Relaxed structures from a DFT study of interstitial H in amorphous InGaZnO4

They can include metastable forms and reference structures, such as a clean host or a free molecule. Learned potentials proposed many of the starting structures, and made any amorphous part.

A periodic cell (Ga24HIn24O96Zn24, charge +1), relaxed in r2SCAN:
169
Lattice="12.9318 0 0 0 12.9318 0 0 0 12.9318" pbc="T T T"
O 11.108 1.636 0.106
O 4.647 8.604 0.077
In 7.72 3.471 0.164
Zn 2.769 8.883 0.179
O 0.144 6.259 0.341
In 6.352 7.143 0.336
Zn 11.111 6.043 0.357
O 1.714 11.834 0.431
O 7.897 1.371 0.533
O 2.507 1.577 0.572
Ga 3.291 5.451 0.653
O 7.701 5.528 0.712
O 4.969 0.847 0.786
Ga 1.374 2.98 0.857
O 1.128 9.11 1.002
Ga 0.295 10.796 1.011
In 5.625 10.149 1.201
O 4.861 5.952 1.369
In 10.985 3.259 1.526
Ga 0.527 7.508 1.632
Ga 8.701 11.589 1.583
Zn 2.837 12.777 1.646
Zn 10.442 8.607 1.718
O 2.275 4.314 1.767
O 12.93 2.668 1.992
O 8.915 3.359 2.014
O 6.719 8.552 2.006
O 6.887 11.735 2.008
O 10.826 5.339 2.21
O 9.584 10.173 2.361
O 4.124 11.248 2.358
In 8.708 5.47 2.529
O 1.945 6.688 2.493
O 9.662 12.87 2.53
O 12.653 11.04 2.735
In 8.419 1.502 2.826
O 12.177 8.096 2.825
In 5.36 0.12 2.87
Zn 5.359 5.487 3.078
O 9.375 7.439 3.082
O 6.432 1.859 3.198
O 3.135 0.752 3.297
Ga 1.469 4.978 3.345
Zn 10.911 11.624 3.437
In 8.036 8.981 3.538
Ga 12.916 2.37 3.838
O 2.44 9.134 3.791
Zn 0.42 9.624 3.826
Zn 3.294 2.586 3.852
O 11.116 2.732 3.867
O 7.102 5.131 3.866
In 11.148 6.561 3.969
Ga 2.832 7.4 3.958
Ga 3.709 10.499 4.014
O 4.554 3.949 4.103
O 1.538 3.305 4.197
O 12.813 5.345 4.311
O 4.583 6.915 4.313
O 0.314 0.736 4.583
O 5.3 9.783 4.59
In 6.437 3.199 4.796
Ga 2.068 0.257 4.852
O 2.304 5.865 4.942
O 8.328 10.403 4.924
O 5.402 12.526 4.923
O 8.497 2.354 4.978
O 9.473 5.233 4.975
Ga 10.02 3.407 5.141
O 2.645 11.49 5.125
O 10.85 11.881 5.346
O 7.203 7.691 5.374
Ga 5.379 8.173 5.44
Zn 6.653 11.166 5.472
Zn 4.136 5.263 5.585
Ga 7.588 5.838 5.624
O 0.358 9.5 5.721
O 3.103 1.527 5.774
Ga 0.762 5.356 5.979
O 11.388 7.071 5.995
Zn 12.185 12.914 6.169
O 6.061 4.9 6.302
Ga 9.483 11.1 6.321
In 4.832 0.604 6.616
Zn 1.565 10.75 6.607
O 7.976 12.408 6.554
Zn 8.127 1.401 6.682
O 6.244 2.189 6.672
Ga 12.708 8.133 6.727
O 0.516 3.724 6.782
O 10.431 3.545 6.913
O 4.564 8.133 7.032
O 1.024 12.646 6.981
In 10.319 5.676 7.145
O 9.743 9.337 7.066
O 3.349 4.464 7.185
In 2.255 2.643 7.277
O 8.344 6.209 7.347
O 0.881 6.638 7.292
In 7.922 8.469 7.33
O 6.622 10.165 7.334
In 5.258 3.711 7.99
In 4.623 10.001 8.021
O 11.68 1.021 8.051
O 2.556 10.149 8.114
O 9.996 11.602 8.182
O 4.102 1.827 8.315
In 12.047 3.225 8.296
H 3.634 7.692 8.284
O 5.147 12.243 8.271
O 12.444 8.701 8.449
In 7.313 12.006 8.52
Zn 2.588 5.662 8.589
O 8.478 1.147 8.652
Zn 10.751 9.798 8.712
O 11.515 5.302 8.757
In 0.562 0.162 8.946
Ga 10.164 0.34 8.93
O 1.19 2.298 9.051
Zn 12.72 6.704 9.146
O 3.105 7.423 9.093
Zn 7.681 5.898 9.335
O 7.475 7.851 9.254
O 6.642 4.155 9.528
In 1.258 9.492 9.618
Ga 4.471 0.618 9.742
O 3.947 4.4 9.701
O 0.063 11.222 9.742
Zn 7.454 2.26 10.005
O 5.144 9.396 10.015
O 1.253 5.36 10.146
O 7.662 10.833 10.133
O 11.228 2.946 10.207
O 3.176 12.268 10.29
Ga 6.946 9.172 10.437
O 6.232 0.733 10.457
O 9.225 5.833 10.53
In 2.235 3.465 10.619
O 10.206 9.328 10.551
O 10.269 12.795 10.733
O 0.2 7.857 10.811
Ga 10.018 4.224 10.928
In 4.105 7.737 10.928
Ga 5.27 4.534 10.995
O 0.168 0.663 11.082
O 3.536 1.752 11.079
Zn 4.101 10.76 11.125
O 2.664 9.409 11.199
Zn 9.308 10.948 11.152
O 8.695 2.947 11.305
Zn 11.974 11.928 11.267
O 5.561 6.301 11.373
Zn 9.217 7.631 11.36
Ga 12.134 2.226 11.647
Ga 1.025 6.431 11.659
Zn 11.732 8.915 11.736
In 2.089 0.267 11.821
O 7.539 8.431 12.012
O 0.695 3.241 12.096
O 5.859 3.221 12.176
Zn 9.501 0.848 12.364
O 3.464 4.039 12.383
O 2.69 6.779 12.395
O 5.449 11.232 12.369
In 6.574 0.001 12.515
O 10.814 4.339 12.579
O 11.943 10.636 12.657
O 8.622 11.876 12.704
Ga 4.27 2.296 12.767
O 10.553 7.816 12.913

A periodic cell (Ga24HIn24O96Zn24, charge +1), relaxed in HSE06:
169
Lattice="12.9318 0 0 0 12.9318 0 0 0 12.9318" pbc="T T T"
O 11.088 1.655 0.096
O 4.657 8.61 0.072
In 7.702 3.471 0.17
Zn 2.768 8.871 0.152
O 0.156 6.301 0.322
In 6.342 7.141 0.337
Zn 11.139 6.047 0.377
O 1.733 11.844 0.427
O 7.872 1.378 0.535
O 2.478 1.579 0.559
Ga 3.288 5.445 0.655
O 7.677 5.519 0.731
O 4.936 0.855 0.812
Ga 1.375 3.002 0.848
O 1.156 9.123 1.029
Ga 0.321 10.805 1.004
In 5.616 10.15 1.211
O 4.847 5.96 1.378
In 10.979 3.265 1.52
Ga 0.536 7.524 1.635
Ga 8.676 11.591 1.585
Zn 2.898 12.804 1.611
Zn 10.444 8.61 1.715
O 2.245 4.339 1.782
O 12.92 2.674 1.972
O 8.915 3.356 2.005
O 6.72 8.564 1.997
O 6.87 11.739 2.016
O 10.821 5.336 2.222
O 9.562 10.173 2.341
O 4.131 11.243 2.377
In 8.708 5.465 2.526
O 1.915 6.693 2.53
O 9.638 12.876 2.515
O 12.645 11.041 2.714
In 8.419 1.513 2.821
O 12.168 8.093 2.812
In 5.363 0.109 2.904
Zn 5.357 5.479 3.082
O 9.368 7.432 3.071
O 6.447 1.831 3.226
O 3.156 0.762 3.299
Ga 1.447 4.981 3.367
Zn 10.906 11.636 3.41
In 8.045 8.972 3.519
Ga 12.909 2.348 3.807
O 2.433 9.119 3.828
Zn 0.415 9.635 3.821
Zn 3.275 2.597 3.869
O 11.116 2.728 3.857
O 7.108 5.119 3.858
In 11.145 6.57 3.962
Ga 2.824 7.386 3.981
Ga 3.691 10.49 4.021
O 4.568 3.933 4.111
O 1.51 3.299 4.191
O 12.808 5.37 4.347
O 4.575 6.904 4.324
O 0.323 0.727 4.564
O 5.274 9.772 4.6
Ga 2.078 0.262 4.826
In 6.447 3.193 4.795
O 8.313 10.376 4.914
O 5.398 12.521 4.946
O 8.506 2.355 4.983
O 9.472 5.229 4.957
O 2.312 5.843 4.957
Ga 10.026 3.411 5.13
O 2.636 11.498 5.12
O 10.827 11.883 5.32
O 7.198 7.674 5.371
Ga 5.381 8.162 5.433
Zn 6.641 11.141 5.468
Zn 4.153 5.246 5.591
Ga 7.601 5.825 5.614
O 0.32 9.545 5.715
O 3.083 1.512 5.799
Ga 0.773 5.378 6.002
O 11.331 7.133 5.97
Zn 12.184 12.884 6.142
O 6.093 4.869 6.298
Ga 9.48 11.089 6.306
In 4.818 0.594 6.628
Zn 1.561 10.759 6.612
O 7.982 12.377 6.555
Zn 8.11 1.37 6.668
O 6.235 2.167 6.655
Ga 12.664 8.177 6.709
O 0.562 3.763 6.837
O 10.471 3.578 6.884
O 4.595 8.112 7.035
O 0.98 12.633 7.001
In 10.341 5.695 7.115
O 9.701 9.348 7.077
O 3.398 4.443 7.205
In 2.272 2.648 7.3
O 8.368 6.203 7.328
O 0.842 6.708 7.25
In 7.903 8.459 7.309
O 6.598 10.15 7.328
In 5.285 3.677 7.981
In 4.617 9.965 8.029
O 11.655 1.062 8.077
O 2.564 10.126 8.106
O 10.046 11.609 8.152
O 4.118 1.816 8.32
In 12.044 3.255 8.298
H 3.733 7.634 8.267
O 5.158 12.245 8.278
O 12.442 8.751 8.436
In 7.295 11.969 8.492
O 8.457 1.111 8.65
O 11.539 5.334 8.714
Zn 2.693 5.608 8.664
Zn 10.729 9.796 8.711
In 0.514 0.198 8.941
Ga 10.152 0.329 8.928
O 1.203 2.293 9.056
Zn 12.771 6.719 9.102
O 3.206 7.374 9.079
O 7.448 7.838 9.215
Zn 7.719 5.893 9.302
O 6.646 4.148 9.512
In 1.254 9.528 9.614
O 3.962 4.342 9.729
Ga 4.475 0.619 9.76
O 0.116 11.265 9.773
Zn 7.466 2.231 10.014
O 5.154 9.395 10.017
O 1.289 5.363 10.149
O 7.668 10.811 10.097
O 11.232 2.993 10.213
O 3.208 12.267 10.325
Ga 6.956 9.15 10.413
O 6.21 0.754 10.509
O 9.236 5.835 10.523
In 2.225 3.452 10.644
O 10.198 9.335 10.558
O 10.264 12.785 10.731
O 0.219 7.868 10.781
In 4.122 7.74 10.93
Ga 10.005 4.231 10.952
Ga 5.314 4.529 10.971
O 0.162 0.688 11.087
O 3.515 1.748 11.086
Zn 4.122 10.751 11.135
Zn 9.286 10.958 11.148
O 2.675 9.391 11.173
O 8.671 2.973 11.314
Zn 11.98 11.943 11.273
O 5.545 6.289 11.388
Zn 9.226 7.627 11.375
Ga 12.123 2.243 11.646
Ga 1.041 6.453 11.642
Zn 11.733 8.915 11.723
In 2.074 0.263 11.81
O 7.527 8.402 11.988
O 0.674 3.26 12.098
O 5.829 3.252 12.209
Zn 9.494 0.824 12.393
O 3.401 4.01 12.424
O 2.699 6.779 12.397
O 5.45 11.24 12.4
In 6.543 0.016 12.546
O 10.796 4.352 12.597
O 11.98 10.632 12.646
O 8.602 11.885 12.708
Ga 4.245 2.298 12.767
O 10.562 7.814 12.909

A periodic cell (Ga24HIn24O96Zn24, charge +1), relaxed in r2SCAN:
169
Lattice="12.9318 0 0 0 12.9318 0 0 0 12.9318" pbc="T T T"
O 10.579 7.828 0.011
O 11.112 1.634 0.108
In 7.751 3.509 0.166
Zn 2.694 9.703 0.192
O 0.143 6.222 0.324
O 4.403 8.74 0.266
Zn 11.128 6.048 0.401
In 6.408 7.137 0.383
O 1.779 11.642 0.425
O 7.915 1.402 0.497
O 2.385 1.424 0.589
O 7.811 5.572 0.691
Ga 1.497 3.02 0.841
Ga 3.263 5.439 0.808
O 4.987 0.956 0.853
O 1.028 9.13 0.908
Ga 0.168 10.791 1.009
In 5.592 10.21 1.168
O 4.951 5.823 1.315
In 11.035 3.257 1.529
Ga 0.604 7.498 1.563
Ga 8.668 11.576 1.567
Zn 10.457 8.62 1.747
Zn 2.738 12.79 1.717
O 6.816 8.648 1.865
O 6.834 11.816 1.916
O 0.074 2.733 1.994
O 8.95 3.351 1.999
O 2.403 4.198 2.014
O 10.872 5.323 2.24
O 4.047 11.313 2.315
O 1.996 6.627 2.41
O 9.554 10.183 2.382
In 8.75 5.448 2.547
O 9.632 12.871 2.48
O 12.587 11.066 2.73
In 8.418 1.517 2.821
O 12.223 8.074 2.774
In 5.303 0.156 2.925
Zn 5.347 5.395 3.086
O 9.401 7.442 3.068
O 6.44 1.857 3.226
O 3.11 0.814 3.351
Ga 1.485 4.955 3.458
In 8.035 8.975 3.525
Zn 10.876 11.681 3.46
Ga 12.929 2.329 3.822
O 11.128 2.708 3.836
O 7.131 5.041 3.827
Ga 2.929 7.397 3.829
O 2.359 9.109 3.771
Zn 0.359 9.574 3.768
Zn 3.257 2.676 3.879
Ga 3.634 10.475 3.94
In 11.181 6.575 3.957
O 4.696 7.021 3.993
O 4.551 3.982 4.262
O 5.269 9.763 4.33
O 1.476 3.289 4.366
O 12.87 5.462 4.413
O 0.281 0.701 4.614
In 6.438 3.175 4.839
Ga 2.047 0.277 4.906
O 9.498 5.174 4.947
O 2.399 5.91 4.919
O 8.536 2.259 5.008
O 8.22 10.339 5.022
O 5.416 12.528 4.96
Ga 10.046 3.345 5.147
O 2.629 11.487 5.088
O 7.261 7.608 5.211
Ga 5.448 8.217 5.312
O 10.69 11.998 5.337
Ga 7.668 5.789 5.56
Zn 6.488 11.043 5.567
Zn 4.263 5.534 5.735
O 0.149 9.624 5.663
O 3.066 1.505 5.873
Ga 0.892 5.556 6.044
O 11.231 7.192 5.965
Zn 12.125 12.857 6.234
O 6.219 4.838 6.322
Ga 9.414 11.129 6.385
Zn 1.499 10.733 6.499
Zn 8.086 1.225 6.63
O 4.391 7.376 6.569
In 4.805 0.584 6.657
O 6.277 2.12 6.698
Ga 12.495 8.286 6.713
O 7.815 12.211 6.804
O 10.551 3.557 6.883
O 6.059 9.504 6.898
O 0.65 3.991 6.96
O 0.997 12.539 6.993
In 10.382 5.666 7.11
O 0.855 6.95 7.223
In 7.896 8.441 7.175
O 9.655 9.403 7.166
In 2.327 2.805 7.29
O 3.489 4.57 7.295
O 8.421 6.256 7.298
H 2.174 8.632 7.48
O 2.406 9.525 7.811
In 5.352 3.707 7.982
O 11.773 1.096 8.081
O 10.283 11.688 8.078
In 4.605 8.636 8.191
O 4.121 1.955 8.341
In 12.131 3.281 8.331
O 5.156 12.397 8.376
O 12.353 8.778 8.474
O 8.541 1.179 8.639
O 11.543 5.349 8.758
Zn 2.934 5.727 8.81
Zn 10.71 9.878 8.77
In 7.183 12.306 8.841
Ga 10.245 0.379 8.912
In 0.674 0.201 8.954
O 7.063 7.795 9.015
O 1.259 2.316 9.056
Zn 12.845 6.69 9.073
Zn 7.753 5.961 9.23
O 3.257 7.479 9.345
O 6.712 4.222 9.517
Ga 4.448 0.715 9.727
In 1.164 9.46 9.671
O 0.142 11.262 9.753
O 4.018 4.376 9.868
O 7.763 10.686 9.915
Zn 7.535 2.325 9.988
O 1.3 5.355 10.105
O 5.13 9.391 10.094
O 3.031 12.372 10.123
O 11.248 2.989 10.219
Ga 6.94 9.094 10.352
O 6.308 0.769 10.46
O 9.232 5.894 10.492
O 10.201 9.315 10.584
In 2.255 3.458 10.67
O 10.229 12.789 10.712
O 0.214 7.83 10.811
Zn 4.131 10.9 10.841
Ga 10.045 4.285 10.92
Ga 5.45 4.665 10.974
O 0.17 0.676 11.092
O 3.589 1.723 11.144
O 2.622 9.618 11.159
Zn 9.265 10.904 11.167
Zn 11.958 11.956 11.209
O 8.704 3.032 11.294
In 3.983 7.836 11.27
Zn 9.259 7.616 11.44
O 5.576 6.413 11.453
Ga 1.043 6.377 11.65
Ga 12.145 2.241 11.66
Zn 11.747 8.902 11.745
In 2.082 0.209 11.833
O 7.55 8.421 11.934
O 0.677 3.267 12.115
O 5.835 3.355 12.222
O 5.329 11.335 12.302
Zn 9.514 0.823 12.375
O 2.674 6.628 12.441
In 6.54 0.037 12.605
O 3.206 3.872 12.643
O 10.78 4.366 12.595
O 11.867 10.678 12.616
O 8.575 11.858 12.68
Ga 4.299 2.34 12.799

A periodic cell (Ga24HIn24O96Zn24, charge +1), relaxed in HSE06:
169
Lattice="12.9318 0 0 0 12.9318 0 0 0 12.9318" pbc="T T T"
O 10.571 7.827 0.011
O 11.103 1.651 0.091
In 7.737 3.501 0.169
O 4.426 8.743 0.243
Zn 2.701 9.684 0.173
O 0.147 6.277 0.311
Zn 11.148 6.053 0.417
In 6.402 7.13 0.383
O 1.802 11.661 0.409
O 7.896 1.402 0.497
O 2.387 1.442 0.563
O 7.786 5.553 0.709
Ga 1.478 3.017 0.84
Ga 3.275 5.429 0.774
O 4.963 0.938 0.854
O 1.061 9.154 0.958
Ga 0.202 10.813 1.013
In 5.596 10.199 1.179
O 4.938 5.84 1.323
In 11.028 3.258 1.522
Ga 0.609 7.52 1.575
Ga 8.654 11.577 1.575
Zn 2.818 12.812 1.672
Zn 10.449 8.617 1.751
O 6.808 8.64 1.875
O 6.828 11.806 1.931
O 0.052 2.7 1.974
O 8.95 3.344 1.99
O 2.346 4.245 1.963
O 10.862 5.32 2.249
O 4.067 11.305 2.334
O 9.536 10.18 2.376
In 8.749 5.442 2.542
O 1.966 6.651 2.454
O 9.613 12.877 2.477
O 12.586 11.074 2.722
In 8.422 1.526 2.822
O 12.21 8.076 2.772
In 5.323 0.136 2.948
Zn 5.346 5.407 3.091
O 9.393 7.433 3.07
O 6.453 1.831 3.245
O 3.136 0.817 3.345
Ga 1.476 4.976 3.45
Zn 10.865 11.681 3.443
In 8.037 8.965 3.524
Ga 12.924 2.323 3.803
O 11.129 2.711 3.832
O 7.138 5.037 3.821
O 2.363 9.111 3.805
Zn 0.357 9.584 3.767
Zn 3.255 2.675 3.91
Ga 2.919 7.398 3.858
In 11.181 6.578 3.952
O 4.683 7.014 4.015
Ga 3.63 10.477 3.956
O 1.467 3.297 4.319
O 4.563 3.974 4.252
O 12.865 5.469 4.418
O 5.251 9.755 4.363
O 0.296 0.707 4.605
In 6.443 3.179 4.826
Ga 2.06 0.284 4.872
O 9.496 5.174 4.941
O 2.394 5.898 4.929
O 8.54 2.264 5.005
O 8.21 10.331 5.008
O 5.409 12.521 4.975
Ga 10.048 3.35 5.138
O 2.625 11.499 5.094
O 7.258 7.601 5.218
Ga 5.449 8.208 5.323
O 10.678 11.984 5.325
Ga 7.671 5.784 5.554
Zn 6.482 11.026 5.579
Zn 4.262 5.53 5.739
O 0.149 9.626 5.663
O 3.049 1.502 5.884
Ga 0.886 5.542 6.044
O 11.228 7.203 5.952
Zn 12.125 12.831 6.205
O 6.23 4.824 6.313
Ga 9.405 11.119 6.376
Zn 1.496 10.739 6.504
Zn 8.068 1.216 6.622
O 4.398 7.374 6.58
In 4.798 0.593 6.651
O 6.267 2.12 6.672
Ga 12.5 8.286 6.705
O 7.82 12.202 6.808
O 10.566 3.577 6.864
O 6.061 9.483 6.919
O 0.668 3.977 6.96
O 0.956 12.528 7.017
In 10.386 5.676 7.086
O 0.849 6.95 7.207
In 7.887 8.42 7.18
O 9.623 9.404 7.168
In 2.339 2.8 7.315
O 3.507 4.55 7.298
O 8.429 6.244 7.288
H 2.152 8.629 7.495
O 2.395 9.516 7.825
In 5.362 3.697 7.967
O 11.738 1.123 8.101
O 10.295 11.684 8.064
In 4.582 8.644 8.185
O 4.135 1.953 8.337
In 12.119 3.302 8.321
O 5.166 12.417 8.357
O 12.365 8.797 8.46
O 8.523 1.157 8.646
O 11.562 5.369 8.709
Zn 2.951 5.714 8.818
Zn 10.696 9.862 8.759
In 7.172 12.299 8.833
In 0.606 0.231 8.943
Ga 10.226 0.362 8.909
O 7.119 7.789 9.031
O 1.259 2.315 9.058
Zn 12.857 6.702 9.063
Zn 7.772 5.944 9.229
O 3.295 7.462 9.343
O 6.696 4.209 9.508
Ga 4.456 0.714 9.73
In 1.159 9.488 9.679
O 0.179 11.293 9.776
O 4.009 4.36 9.87
O 7.741 10.697 9.922
Zn 7.53 2.314 10.002
O 1.309 5.368 10.117
O 5.141 9.371 10.08
O 11.263 3.033 10.222
O 3.099 12.357 10.175
Ga 6.946 9.088 10.349
O 6.3 0.757 10.472
O 9.25 5.888 10.492
O 10.196 9.328 10.586
In 2.249 3.465 10.677
O 10.231 12.778 10.709
O 0.22 7.854 10.799
Ga 10.04 4.285 10.946
Zn 4.165 10.874 10.87
Ga 5.437 4.645 10.973
O 0.173 0.694 11.092
O 3.573 1.735 11.129
O 2.633 9.594 11.147
Zn 9.248 10.919 11.16
Zn 11.966 11.967 11.219
O 8.692 3.047 11.303
In 4 7.825 11.261
Zn 9.256 7.619 11.439
O 5.564 6.388 11.468
Ga 1.053 6.411 11.643
Ga 12.145 2.259 11.653
In 2.08 0.215 11.812
Zn 11.734 8.91 11.751
O 7.537 8.402 11.931
O 0.68 3.274 12.113
O 5.832 3.342 12.222
O 5.366 11.316 12.327
Zn 9.513 0.806 12.398
O 2.679 6.643 12.442
In 6.53 0.036 12.617
O 3.228 3.875 12.625
O 10.785 4.373 12.611
O 11.91 10.681 12.617
O 8.575 11.865 12.693
Ga 4.287 2.327 12.785

A periodic cell (Ga24HIn24O96Zn24, charge +1), relaxed in r2SCAN:
169
Lattice="12.9318 0 0 0 12.9318 0 0 0 12.9318" pbc="T T T"
O 10.583 7.855 0.028
O 11.123 1.644 0.074
In 7.738 3.528 0.152
Zn 2.731 9.687 0.23
O 0.155 6.247 0.322
O 4.451 8.725 0.264
Zn 11.132 6.068 0.387
In 6.366 7.183 0.403
O 1.751 11.742 0.444
O 7.934 1.402 0.46
O 2.475 1.545 0.574
O 7.754 5.588 0.719
O 4.973 0.908 0.841
Ga 1.35 2.969 0.848
Ga 3.165 5.581 0.845
O 1.056 9.178 0.942
Ga 0.176 10.831 1.022
In 5.621 10.223 1.135
O 4.901 5.827 1.313
In 10.984 3.255 1.511
Ga 0.615 7.533 1.552
Ga 8.675 11.561 1.577
Zn 2.757 12.817 1.707
O 2.286 4.221 1.831
Zn 10.462 8.631 1.768
O 6.817 8.664 1.892
O 6.845 11.825 1.913
O 12.918 2.633 1.99
O 8.914 3.354 1.993
O 10.832 5.324 2.21
O 2.056 6.634 2.342
O 4.061 11.288 2.283
O 9.556 10.185 2.417
O 9.631 12.885 2.466
In 8.722 5.459 2.556
O 12.581 11.063 2.747
In 8.38 1.509 2.801
O 12.242 8.067 2.78
In 5.296 0.127 2.932
Zn 5.333 5.382 3.074
O 9.4 7.445 3.093
O 6.404 1.855 3.213
O 3.096 0.766 3.357
Ga 1.495 4.928 3.374
Zn 10.867 11.683 3.461
In 8.02 8.966 3.553
O 2.363 9.082 3.701
Ga 12.889 2.333 3.843
O 7.108 5.031 3.845
Ga 2.93 7.382 3.832
Zn 0.379 9.595 3.791
Zn 3.281 2.593 3.941
O 11.096 2.73 3.853
In 11.187 6.559 3.931
Ga 3.623 10.452 3.904
O 4.688 6.98 4.041
O 4.516 3.968 4.235
O 1.495 3.268 4.259
O 12.854 5.377 4.293
O 5.239 9.741 4.356
O 0.241 0.7 4.596
In 6.397 3.167 4.844
Ga 1.989 0.234 4.94
O 9.484 5.182 4.945
O 2.349 5.878 4.858
O 8.494 2.245 4.994
O 8.189 10.334 5.036
O 2.587 11.45 5.025
O 5.412 12.525 4.97
Ga 9.994 3.34 5.154
O 7.222 7.609 5.239
O 10.686 11.962 5.341
Ga 5.407 8.211 5.37
Ga 7.615 5.792 5.572
Zn 6.452 11.021 5.592
Zn 4.207 5.545 5.731
O 0.278 9.548 5.691
O 3.051 1.503 5.838
Ga 0.818 5.421 5.954
O 11.42 7.084 5.953
Zn 12.116 12.842 6.224
O 6.128 4.859 6.324
Ga 9.41 11.082 6.385
Zn 8.049 1.192 6.614
O 4.292 7.396 6.599
Zn 1.599 10.704 6.558
In 4.793 0.602 6.653
O 6.256 2.136 6.703
Ga 12.714 8.165 6.712
O 0.504 3.815 6.79
O 7.807 12.184 6.804
O 10.419 3.534 6.92
O 5.998 9.49 6.928
O 1.024 12.588 6.917
In 10.378 5.669 7.074
O 9.644 9.337 7.136
In 7.842 8.449 7.21
In 2.256 2.774 7.253
O 3.329 4.598 7.284
O 8.412 6.234 7.284
O 0.929 6.702 7.268
In 5.224 3.781 8.027
O 2.536 10 8.027
O 11.772 1.038 8.071
In 4.267 8.865 8.087
O 10.287 11.61 8.072
H 7.715 3.885 8.172
O 4.069 1.98 8.325
In 12.065 3.221 8.294
O 12.404 8.659 8.444
O 5.147 12.437 8.378
Zn 2.608 5.98 8.513
O 8.564 1.117 8.63
O 11.501 5.305 8.749
Zn 10.755 9.786 8.718
In 7.167 12.29 8.83
In 0.717 0.134 8.923
Ga 10.257 0.299 8.899
O 1.227 2.316 9.035
O 7.173 4.026 8.965
O 7.251 7.812 9.103
Zn 12.68 6.718 9.15
Zn 7.872 6.016 9.277
O 3.016 7.612 9.356
In 1.285 9.419 9.604
Ga 4.446 0.757 9.721
O 0.135 11.205 9.705
O 4.188 4.422 9.812
O 7.738 10.704 9.941
Zn 7.614 2.224 10.022
O 5.102 9.372 10.016
O 1.292 5.358 10.097
O 3.039 12.431 10.139
O 11.235 2.972 10.205
Ga 6.901 9.115 10.358
O 6.304 0.779 10.458
In 2.286 3.508 10.549
O 9.296 5.937 10.553
O 10.228 9.312 10.565
O 10.248 12.749 10.708
O 0.196 7.851 10.819
Zn 4.131 10.919 10.795
Ga 10.08 4.303 10.92
O 0.178 0.653 11.063
O 3.576 1.795 11.126
Zn 9.279 10.9 11.136
In 3.968 7.9 11.211
O 2.634 9.686 11.228
Zn 11.993 11.905 11.166
O 8.672 3.137 11.271
Ga 4.949 4.731 11.457
O 5.519 6.442 11.488
Zn 9.241 7.687 11.464
Ga 12.161 2.225 11.615
Ga 1.04 6.407 11.627
In 2.084 0.262 11.831
Zn 11.764 8.931 11.754
O 7.513 8.458 11.958
O 0.738 3.227 12.064
O 5.844 3.304 12.231
O 5.371 11.319 12.251
Zn 9.562 0.73 12.427
O 2.655 6.726 12.416
O 3.42 4.099 12.463
In 6.55 0.037 12.594
O 10.854 4.368 12.578
O 11.87 10.698 12.635
O 8.601 11.831 12.688
Ga 4.265 2.324 12.824
